Relaxed structures from a DFT study of interstitial N inside the layer in free-standing monolayer MoSi2N4

They can include metastable forms and reference structures, such as a clean host or a free molecule. Learned potentials proposed many of the starting structures, and made any amorphous part.

A slab (Mo36N145Si72, charge +1, net moment 2 μB), relaxed in HSE06:
253
Lattice="17.2989 0 0 -8.6494 14.9813 0 0 0 23" pbc="T T F"
N 1.552 0.798 7.844
N 15.747 0.798 7.844
Si 0 1.614 7.98
N 0 3.333 8.072
N 4.344 0.828 8.196
N 7.212 0.831 8.195
N 10.087 0.831 8.195
N 12.955 0.828 8.196
N 2.886 3.333 8.176
N 5.768 3.329 8.193
N 8.649 3.33 8.193
N 11.531 3.329 8.193
N 14.413 3.333 8.176
N -1.44 5.814 8.21
N 1.44 5.814 8.21
N 4.325 5.827 8.194
N 7.208 5.828 8.192
N 10.091 5.828 8.192
N 12.974 5.827 8.194
N -2.882 8.318 8.197
N 0 8.314 8.202
N 2.882 8.318 8.197
N 5.767 8.326 8.194
N 8.65 8.327 8.192
N 11.532 8.326 8.194
N -4.323 10.818 8.197
N -1.44 10.814 8.198
N 1.44 10.814 8.198
N 4.323 10.818 8.197
N 7.209 10.828 8.196
N 10.09 10.828 8.196
N -5.758 13.314 8.203
N -2.878 13.313 8.198
N 0 13.313 8.196
N 2.879 13.312 8.198
N 5.758 13.314 8.203
N 8.65 13.337 8.185
Si 2.889 1.659 8.619
Si 14.41 1.66 8.619
Si -7.199 14.173 8.64
Si 7.199 14.173 8.64
Si 5.776 1.665 8.688
Si 8.649 1.666 8.686
Si 11.523 1.665 8.688
Si -1.446 4.147 8.682
Si 1.446 4.147 8.682
Si 4.33 4.164 8.683
Si 7.21 4.164 8.683
Si 10.089 4.164 8.683
Si 12.969 4.164 8.683
Si -2.884 6.656 8.69
Si 0 6.653 8.699
Si 2.884 6.656 8.69
Si 5.768 6.661 8.684
Si 8.65 6.662 8.683
Si 11.531 6.661 8.684
Si -4.324 9.153 8.687
Si -1.441 9.151 8.691
Si 1.441 9.151 8.691
Si 4.324 9.153 8.687
Si 7.209 9.159 8.684
Si 10.09 9.159 8.684
Si -2.88 11.648 8.689
Si 0 11.649 8.689
Si 2.88 11.648 8.689
Si -5.763 11.651 8.689
Si 5.763 11.651 8.689
Si 8.65 11.663 8.684
Si -4.315 14.146 8.689
Si -1.438 14.147 8.688
Si 1.438 14.147 8.688
Si 4.315 14.146 8.689
N 0.001 1.102 9.594
N 2.832 1.652 10.389
N 5.769 1.665 10.422
N 8.649 1.667 10.423
N 11.53 1.665 10.422
N 14.467 1.652 10.389
N -1.426 4.14 10.428
N 1.426 4.14 10.428
N 4.319 4.161 10.419
N 7.207 4.163 10.42
N 10.092 4.163 10.42
N 12.98 4.161 10.419
N -2.882 6.659 10.426
N 0 6.652 10.435
N 2.882 6.659 10.426
N 5.765 6.659 10.421
N 8.65 6.66 10.419
N 11.534 6.659 10.421
N -4.323 9.154 10.424
N -1.441 9.153 10.427
N 1.441 9.153 10.427
N 4.324 9.154 10.424
N 7.208 9.158 10.421
N 10.091 9.158 10.421
N -5.761 11.649 10.426
N 5.761 11.649 10.426
N -2.881 11.651 10.425
N 0 11.651 10.425
N 2.882 11.651 10.425
N 8.65 11.663 10.42
N -1.44 14.149 10.424
N 1.441 14.149 10.424
N -7.181 14.161 10.416
N -4.321 14.15 10.427
N 4.321 14.15 10.427
N 7.181 14.161 10.416
N 0 1.704 10.67
Mo 4.32 2.491 11.64
Mo 12.979 2.491 11.64
Mo -7.197 12.483 11.649
Mo 7.197 12.483 11.649
Mo 2.888 -0.001 11.653
Mo 5.769 0.001 11.655
Mo 8.649 0.001 11.654
Mo 11.529 0.001 11.655
Mo 14.411 -0.001 11.653
Mo 1.472 2.523 11.733
Mo 7.207 2.499 11.652
Mo 10.092 2.499 11.652
Mo 15.827 2.523 11.733
Mo -2.883 4.999 11.654
Mo 0 4.994 11.668
Mo 2.883 4.999 11.654
Mo 5.765 4.993 11.65
Mo 8.649 4.995 11.65
Mo 11.534 4.993 11.65
Mo -4.325 7.491 11.655
Mo -1.442 7.491 11.66
Mo 1.442 7.491 11.66
Mo 4.325 7.491 11.655
Mo 7.208 7.491 11.651
Mo 10.091 7.491 11.651
Mo -5.765 9.986 11.654
Mo -2.882 9.987 11.656
Mo 0 9.987 11.657
Mo 2.882 9.987 11.656
Mo 5.765 9.986 11.654
Mo 8.65 9.991 11.65
Mo -4.321 12.483 11.657
Mo -1.441 12.484 11.656
Mo 1.441 12.484 11.656
Mo 4.321 12.483 11.657
Mo 8.649 14.947 11.737
N 2.904 1.659 12.904
N 5.763 1.668 12.88
N 8.649 1.668 12.882
N 11.536 1.668 12.88
N 14.395 1.659 12.904
N -1.453 4.186 12.916
N 1.453 4.186 12.917
N 4.324 4.157 12.879
N 7.207 4.163 12.881
N 10.092 4.163 12.881
N 12.975 4.157 12.879
N -2.885 6.659 12.888
N 0 6.66 12.895
N 2.885 6.659 12.888
N 5.767 6.657 12.882
N 8.65 6.659 12.882
N 11.532 6.657 12.882
N -4.325 9.154 12.885
N -1.442 9.156 12.889
N 1.442 9.155 12.889
N 4.326 9.154 12.885
N 7.21 9.156 12.882
N 10.089 9.157 12.882
N -5.765 11.651 12.884
N -2.882 11.652 12.887
N 0 11.652 12.887
N 2.882 11.652 12.887
N 5.765 11.651 12.884
N 8.65 11.658 12.878
N -7.19 14.132 12.906
N 7.19 14.132 12.906
N -4.321 14.15 12.887
N -1.44 14.15 12.885
N 1.441 14.15 12.885
N 4.321 14.15 12.887
N 0 1.673 12.968
Si 2.891 1.662 14.648
Si 5.769 1.665 14.62
Si 8.65 1.667 14.619
Si 11.53 1.665 14.62
Si 14.408 1.663 14.648
Si 4.328 4.162 14.619
Si 7.209 4.163 14.619
Si 10.09 4.163 14.619
Si 12.972 4.162 14.619
Si -2.885 6.662 14.626
Si 0 6.665 14.634
Si 2.885 6.662 14.626
Si 5.768 6.659 14.619
Si 8.65 6.659 14.619
Si 11.531 6.659 14.619
Si -4.325 9.155 14.622
Si -1.442 9.158 14.626
Si 1.442 9.158 14.626
Si 4.326 9.155 14.622
Si 7.209 9.154 14.619
Si 10.09 9.154 14.619
Si -5.764 11.65 14.623
Si 5.764 11.65 14.623
Si -2.881 11.652 14.624
Si 0 11.653 14.624
Si 2.881 11.652 14.624
Si 8.65 11.651 14.619
Si -4.319 14.148 14.626
Si -1.44 14.15 14.622
Si 1.44 14.15 14.622
Si 4.319 14.148 14.626
Si 0 1.668 14.694
Si -1.444 4.171 14.658
Si 1.444 4.171 14.658
Si -7.201 14.145 14.652
Si 7.201 14.145 14.653
N 1.451 0.828 15.149
N 4.333 0.829 15.122
N 7.209 0.834 15.109
N 10.09 0.834 15.109
N 12.966 0.829 15.122
N 15.848 0.828 15.149
N 2.887 3.33 15.125
N 5.767 3.33 15.108
N 8.65 3.331 15.109
N 11.532 3.33 15.108
N 14.412 3.33 15.125
N -1.443 5.836 15.131
N 1.443 5.836 15.131
N 4.326 5.825 15.109
N 7.208 5.827 15.11
N 10.091 5.827 15.11
N 12.973 5.825 15.109
N -2.884 8.325 15.115
N 0 8.328 15.119
N 2.885 8.325 15.115
N 5.768 8.323 15.11
N 8.65 8.323 15.11
N 11.532 8.323 15.11
N -4.324 10.819 15.112
N -1.441 10.821 15.116
N 1.441 10.821 15.116
N 4.324 10.819 15.112
N 7.209 10.821 15.108
N 10.091 10.821 15.108
N -5.759 13.313 15.123
N -2.88 13.316 15.114
N 0 13.318 15.114
N 2.88 13.316 15.114
N 5.759 13.313 15.123
N 8.65 13.315 15.122
N 0 3.342 15.156

A slab (Mo36N145Si72, net moment 1 μB), relaxed in HSE06:
253
Lattice="17.2989 0 0 -8.6494 14.9813 0 0 0 23" pbc="T T F"
N 15.928 0.948 7.802
N 5.704 13.202 7.816
N 8.699 13.287 8.042
Si 7.21 14.151 7.971
N 1.465 0.829 8.189
N 4.338 0.83 8.219
N 7.224 0.829 8.228
N 10.114 0.825 8.242
N 13.002 0.816 8.229
N 0.017 3.35 8.222
N 2.891 3.33 8.221
N 5.776 3.326 8.222
N 8.663 3.321 8.23
N 11.55 3.313 8.242
N -1.439 5.818 8.235
N 1.447 5.829 8.226
N 4.33 5.823 8.223
N 7.216 5.819 8.223
N 10.102 5.814 8.228
N 12.986 5.805 8.238
N -2.879 8.316 8.23
N 0.003 8.321 8.228
N 2.883 8.317 8.226
N 5.77 8.316 8.221
N 8.658 8.312 8.219
N 11.541 8.312 8.226
N -4.319 10.816 8.226
N -1.434 10.819 8.23
N 1.449 10.821 8.235
N 4.316 10.796 8.222
N 7.222 10.802 8.19
N 10.098 10.812 8.225
N -5.756 13.314 8.225
N -2.87 13.315 8.226
N 0.023 13.317 8.237
N 14.435 3.287 8.276
N 2.926 13.32 8.274
Si 0.007 1.664 8.623
Si 5.771 11.647 8.627
Si 11.566 1.646 8.736
Si 14.484 1.573 8.728
Si 2.896 1.664 8.709
Si 5.78 1.661 8.719
Si 8.669 1.657 8.728
Si -1.437 4.149 8.733
Si 10.108 4.148 8.729
Si 12.997 4.133 8.741
Si 1.451 4.167 8.722
Si 4.333 4.159 8.717
Si 7.22 4.155 8.721
Si -2.878 6.649 8.729
Si 8.659 6.648 8.719
Si 11.544 6.644 8.725
Si 0.002 6.655 8.724
Si 2.887 6.656 8.722
Si 5.773 6.652 8.717
Si -4.32 9.15 8.723
Si 4.325 9.145 8.722
Si 7.215 9.145 8.709
Si 10.098 9.146 8.718
Si -1.438 9.153 8.725
Si 1.445 9.155 8.724
Si -5.76 11.649 8.72
Si 8.648 11.65 8.689
Si -2.876 11.65 8.723
Si 0.009 11.652 8.729
Si 2.895 11.653 8.733
Si -4.314 14.147 8.718
Si -1.424 14.146 8.725
Si 1.475 14.143 8.74
Si 4.43 14.135 8.724
Si -7.207 14.151 8.689
N 6.656 14.486 9.492
N -0.053 1.632 10.401
N 2.876 1.661 10.443
N 7.207 9.163 10.443
N 5.769 11.713 10.403
N 8.627 11.693 10.432
N -7.255 14.148 10.432
N 14.421 1.644 10.507
N 5.767 1.664 10.454
N 8.654 1.662 10.464
N 11.543 1.659 10.476
N -1.441 4.163 10.471
N 1.44 4.166 10.455
N 4.325 4.161 10.452
N 7.211 4.16 10.455
N 10.095 4.159 10.464
N 12.974 4.163 10.476
N -2.884 6.659 10.464
N -0.001 6.659 10.46
N 2.884 6.658 10.457
N 5.768 6.658 10.452
N 8.651 6.658 10.454
N 11.534 6.658 10.46
N -4.326 9.157 10.457
N -1.443 9.156 10.46
N 1.44 9.156 10.459
N 4.32 9.155 10.455
N 10.09 9.157 10.451
N -5.773 11.656 10.454
N -2.885 11.653 10.457
N -0.001 11.652 10.464
N 2.882 11.652 10.471
N -4.327 14.149 10.451
N -1.441 14.148 10.46
N 1.44 14.148 10.475
N 4.348 14.154 10.503
N 7.056 14.238 10.666
Mo -0.01 0.018 11.724
Mo 5.761 0 11.685
Mo 8.645 -0.001 11.697
Mo 1.425 2.493 11.664
Mo 4.319 2.495 11.679
Mo 7.207 2.497 11.688
Mo 10.091 2.497 11.697
Mo 12.972 2.512 11.712
Mo 15.85 2.501 11.702
Mo -2.884 4.999 11.701
Mo -0.001 4.996 11.692
Mo 2.883 4.992 11.684
Mo 5.767 4.994 11.683
Mo 8.649 4.995 11.688
Mo 11.531 4.998 11.698
Mo -4.327 7.494 11.691
Mo -1.443 7.493 11.692
Mo 1.441 7.491 11.688
Mo 4.326 7.492 11.684
Mo 7.207 7.497 11.679
Mo 10.088 7.495 11.685
Mo -2.887 9.99 11.689
Mo -0.003 9.988 11.692
Mo 2.881 9.987 11.692
Mo 5.762 10.003 11.664
Mo 8.645 10 11.671
Mo 11.528 9.992 11.683
Mo -4.331 12.487 11.683
Mo -1.446 12.485 11.691
Mo 1.436 12.483 11.7
Mo 4.318 12.489 11.702
Mo 7.188 12.485 11.722
Mo 10.076 12.493 11.676
Mo -5.779 14.979 11.671
Mo 2.87 14.976 11.711
Mo 14.35 0.039 11.869
N 0.001 1.676 12.927
N 2.869 1.662 12.901
N 5.759 1.666 12.914
N 8.644 1.667 12.924
N 11.524 1.669 12.938
N -1.44 4.171 12.932
N 1.44 4.154 12.911
N 4.323 4.159 12.912
N 7.206 4.163 12.917
N 10.087 4.165 12.925
N 12.971 4.177 12.939
N -2.886 6.666 12.926
N 0 6.661 12.921
N 2.885 6.657 12.915
N 5.768 6.661 12.912
N 8.645 6.664 12.914
N 11.527 6.667 12.921
N -4.331 9.161 12.918
N -1.445 9.158 12.922
N 1.439 9.154 12.921
N 4.331 9.161 12.911
N 7.203 9.168 12.901
N 10.083 9.164 12.91
N 2.876 11.647 12.931
N 5.757 11.646 12.927
N -5.777 11.658 12.911
N -2.891 11.655 12.918
N -0.008 11.651 12.926
N 8.648 11.653 12.919
N -7.209 14.15 12.919
N -1.451 14.15 12.921
N 1.427 14.145 12.938
N -4.336 14.152 12.909
N 14.404 1.731 12.991
N 4.262 14.126 12.99
N 7.203 14.152 12.996
Si 2.876 1.667 14.639
Si 5.76 1.667 14.648
Si 1.438 4.163 14.646
Si 4.322 4.162 14.647
Si 2.882 6.659 14.648
Si 5.764 6.661 14.647
Si 8.644 6.663 14.648
Si 4.321 9.158 14.646
Si 7.203 9.16 14.639
Si 10.085 9.161 14.645
Si -5.773 11.656 14.647
Si -4.333 14.152 14.645
Si -0.006 1.672 14.667
Si 8.643 1.667 14.659
Si 11.524 1.669 14.673
Si 14.408 1.684 14.718
Si -1.447 4.172 14.668
Si 7.204 4.164 14.652
Si 10.086 4.166 14.659
Si 12.97 4.173 14.674
Si -2.888 6.667 14.66
Si -0.003 6.663 14.655
Si 11.526 6.666 14.655
Si -4.332 9.161 14.653
Si -1.448 9.159 14.656
Si 1.436 9.156 14.655
Si -2.891 11.655 14.653
Si -0.01 11.653 14.66
Si 2.872 11.652 14.667
Si 5.757 11.654 14.667
Si 8.646 11.656 14.657
Si 1.429 14.147 14.673
Si 4.304 14.147 14.717
Si -7.213 14.15 14.658
Si -1.451 14.151 14.655
Si 7.201 14.153 14.716
N 1.438 0.835 15.147
N 4.316 0.836 15.138
N 2.879 3.329 15.14
N 5.762 3.331 15.146
N 1.44 5.827 15.144
N 4.323 5.827 15.144
N 7.204 5.829 15.146
N 2.882 8.324 15.144
N 5.765 8.326 15.14
N 8.643 8.329 15.139
N 11.524 8.331 15.147
N -4.334 10.825 15.147
N 7.204 10.822 15.147
N 10.087 10.823 15.146
N -5.771 13.319 15.146
N -2.894 13.32 15.147
N 7.199 0.835 15.151
N 10.081 0.834 15.164
N 12.963 0.839 15.195
N 15.856 0.845 15.195
N -0.002 3.337 15.157
N 8.644 3.332 15.154
N 11.526 3.337 15.164
N 14.411 3.354 15.198
N -1.445 5.837 15.158
N 10.084 5.833 15.151
N 12.967 5.84 15.161
N -2.891 8.331 15.154
N -0.005 8.326 15.153
N -1.452 10.823 15.154
N 1.43 10.817 15.158
N 4.317 10.818 15.156
N -0.016 13.316 15.16
N 2.859 13.308 15.197
N 5.754 13.312 15.194
N 8.654 13.314 15.178

A slab (Mo36N145Si72, net moment 1 μB), relaxed in HSE06:
253
Lattice="17.2989 0 0 -8.6494 14.9813 0 0 0 23" pbc="T T F"
N 4.347 0.829 7.901
N 7.229 0.83 7.921
N 10.108 0.834 7.94
N 2.899 3.338 7.909
N 5.783 3.332 7.916
N 8.664 3.331 7.933
N 11.545 3.331 7.95
N -1.435 5.824 7.95
N 1.45 5.847 7.901
N 4.336 5.839 7.916
N 7.218 5.832 7.929
N 10.099 5.828 7.94
N -2.88 8.323 7.944
N 0.004 8.331 7.935
N 2.892 8.342 7.921
N 5.775 8.335 7.933
N 8.656 8.329 7.94
N 11.536 8.325 7.944
N -4.323 10.823 7.944
N -1.437 10.822 7.938
N 1.449 10.829 7.935
N 4.335 10.833 7.94
N 7.216 10.83 7.95
N -5.765 13.323 7.95
N -2.875 13.316 7.935
N 0.012 13.319 7.935
N 2.895 13.324 7.944
N 1.446 0.84 7.962
N 12.989 0.837 7.958
N 15.873 0.841 7.986
N 0.009 3.33 7.962
N 14.426 3.33 7.963
N 12.981 5.825 7.95
N 10.093 10.826 7.95
N 5.777 13.327 7.958
N 8.655 13.325 7.963
Si 2.908 1.668 8.4
Si 5.785 1.665 8.408
Si 8.664 1.666 8.429
Si 11.544 1.667 8.447
Si 1.457 4.181 8.4
Si 4.342 4.171 8.408
Si 7.221 4.166 8.423
Si 10.102 4.164 8.438
Si -2.877 6.658 8.445
Si 0.008 6.665 8.428
Si 2.893 6.675 8.408
Si 5.777 6.668 8.423
Si 8.658 6.663 8.434
Si 11.539 6.66 8.441
Si -4.321 9.157 8.44
Si -1.438 9.158 8.436
Si 1.448 9.164 8.428
Si 4.333 9.167 8.429
Si 7.215 9.163 8.438
Si 10.096 9.16 8.441
Si -5.763 11.658 8.445
Si -2.879 11.654 8.436
Si 0.006 11.656 8.434
Si 2.89 11.659 8.437
Si 5.774 11.661 8.447
Si -1.431 14.15 8.428
Si -4.315 14.153 8.428
Si 1.451 14.152 8.437
Si 0.016 1.674 8.496
Si 14.426 1.668 8.463
Si -1.432 4.163 8.459
Si 12.983 4.163 8.454
Si 8.655 11.66 8.454
Si -7.202 14.157 8.46
Si 4.334 14.154 8.451
Si 7.216 14.156 8.463
N 2.962 1.648 10.124
N 5.804 1.658 10.143
N 1.466 4.238 10.124
N 4.357 4.18 10.14
N 2.897 6.694 10.143
N 0.022 1.678 10.236
N 8.666 1.663 10.163
N 11.54 1.664 10.182
N 14.413 1.661 10.2
N -1.44 4.153 10.196
N 7.226 4.167 10.157
N 10.102 4.163 10.172
N 12.984 4.159 10.19
N -2.88 6.654 10.179
N 0.001 6.665 10.165
N 5.78 6.671 10.157
N 8.658 6.663 10.168
N 11.537 6.658 10.175
N -4.324 9.155 10.174
N -1.442 9.157 10.17
N 1.443 9.165 10.162
N 4.331 9.17 10.163
N 7.215 9.164 10.172
N 10.093 9.159 10.175
N -5.769 11.657 10.179
N -2.882 11.651 10.17
N 0.002 11.653 10.168
N 2.885 11.657 10.172
N 5.77 11.659 10.182
N 8.652 11.662 10.19
N -4.318 14.146 10.165
N -1.432 14.145 10.162
N 1.447 14.149 10.172
N 4.326 14.15 10.186
N 7.203 14.148 10.201
N -7.214 14.154 10.196
Mo 1.592 2.584 11.316
Mo 2.901 0.006 11.401
Mo 4.384 2.502 11.367
Mo 7.228 2.498 11.387
Mo 10.096 2.497 11.404
Mo 12.97 2.493 11.429
Mo 15.824 2.488 11.44
Mo -2.876 4.994 11.422
Mo 0.014 5.006 11.401
Mo 2.917 5.042 11.367
Mo 5.785 5.005 11.383
Mo 8.658 4.997 11.397
Mo 11.537 4.995 11.41
Mo -4.323 7.491 11.406
Mo -1.44 7.494 11.401
Mo 1.446 7.503 11.389
Mo 4.336 7.507 11.387
Mo 7.215 7.496 11.397
Mo 10.095 7.493 11.404
Mo -5.766 9.989 11.406
Mo -2.883 9.988 11.402
Mo 0 9.99 11.399
Mo 2.884 9.992 11.398
Mo 5.769 9.991 11.404
Mo 8.652 9.991 11.41
Mo -7.204 12.491 11.422
Mo -4.321 12.484 11.401
Mo -1.439 12.483 11.399
Mo 1.441 12.484 11.403
Mo 4.321 12.483 11.412
Mo 7.202 12.483 11.429
Mo -2.87 14.979 11.389
Mo 0.005 14.98 11.398
Mo 2.88 14.979 11.412
Mo 5.756 14.975 11.432
Mo 8.625 14.957 11.44
N 2.99 1.685 12.589
N 5.791 1.666 12.613
N 8.652 1.664 12.629
N 11.522 1.662 12.644
N 1.512 4.243 12.589
N 4.344 4.173 12.602
N 7.214 4.164 12.62
N 10.091 4.162 12.634
N 12.973 4.164 12.649
N -2.883 6.663 12.638
N 0.003 6.667 12.626
N 2.897 6.679 12.613
N 5.771 6.663 12.62
N 8.651 6.659 12.63
N 11.533 6.659 12.637
N -4.325 9.155 12.635
N -1.441 9.156 12.632
N 1.441 9.158 12.628
N 4.325 9.158 12.629
N 7.209 9.154 12.634
N 10.092 9.155 12.637
N 2.878 11.649 12.636
N 5.758 11.644 12.644
N 8.651 11.649 12.649
N -5.762 11.65 12.638
N -2.882 11.652 12.632
N -0.002 11.651 12.632
N -4.316 14.147 12.626
N -1.44 14.148 12.628
N 1.436 14.146 12.636
N 14.384 1.654 12.684
N -1.429 4.155 12.665
N 4.311 14.141 12.651
N 7.183 14.127 12.684
N -7.208 14.164 12.665
N -0.379 1.446 12.897
N 0.766 2.106 12.982
Si 2.833 1.648 14.346
Si 5.747 1.659 14.349
Si 1.402 4.126 14.346
Si 4.304 4.149 14.338
Si 2.868 6.644 14.35
Si 14.395 1.642 14.444
Si 8.632 1.661 14.364
Si 11.511 1.658 14.379
Si -1.468 4.161 14.416
Si 7.193 4.156 14.355
Si 10.077 4.158 14.369
Si 12.958 4.157 14.383
Si 5.754 6.648 14.355
Si -2.894 6.661 14.372
Si -0.009 6.652 14.363
Si 8.64 6.653 14.365
Si 11.524 6.655 14.372
Si 1.433 9.147 14.363
Si 4.313 9.142 14.364
Si 7.198 9.145 14.369
Si 10.084 9.149 14.372
Si -4.33 9.152 14.37
Si -1.447 9.152 14.368
Si -5.77 11.641 14.372
Si -2.889 11.649 14.368
Si -0.009 11.647 14.367
Si 2.87 11.641 14.372
Si 5.75 11.636 14.379
Si 8.637 11.64 14.383
Si -7.222 14.126 14.416
Si -4.334 14.144 14.363
Si -1.453 14.146 14.363
Si 1.426 14.143 14.372
Si 4.301 14.136 14.388
Si 7.178 14.142 14.444
Si -0.045 1.638 14.637
N 4.301 0.83 14.838
N 2.857 3.314 14.834
N 5.748 3.323 14.843
N 1.428 5.806 14.838
N 4.31 5.813 14.843
N 7.189 0.829 14.855
N 10.069 0.826 14.868
N 12.936 0.817 14.89
N 8.633 3.326 14.859
N 11.514 3.325 14.872
N 14.389 3.323 14.897
N -1.456 5.836 14.87
N 7.196 5.819 14.855
N 10.081 5.823 14.865
N 12.965 5.825 14.871
N -2.89 8.323 14.867
N -0.007 8.317 14.861
N 2.871 8.308 14.855
N 5.755 8.311 14.859
N 8.641 8.316 14.865
N 11.527 8.32 14.868
N -4.328 10.813 14.867
N -1.449 10.816 14.864
N 1.429 10.81 14.864
N 4.308 10.803 14.868
N 7.195 10.806 14.872
N 10.085 10.812 14.871
N -5.765 13.299 14.87
N -2.892 13.314 14.861
N -0.015 13.311 14.864
N 2.86 13.303 14.874
N 5.733 13.291 14.89
N 8.63 13.296 14.897
N 1.438 0.769 15
N -0.056 3.358 15
N 15.774 0.784 15.099
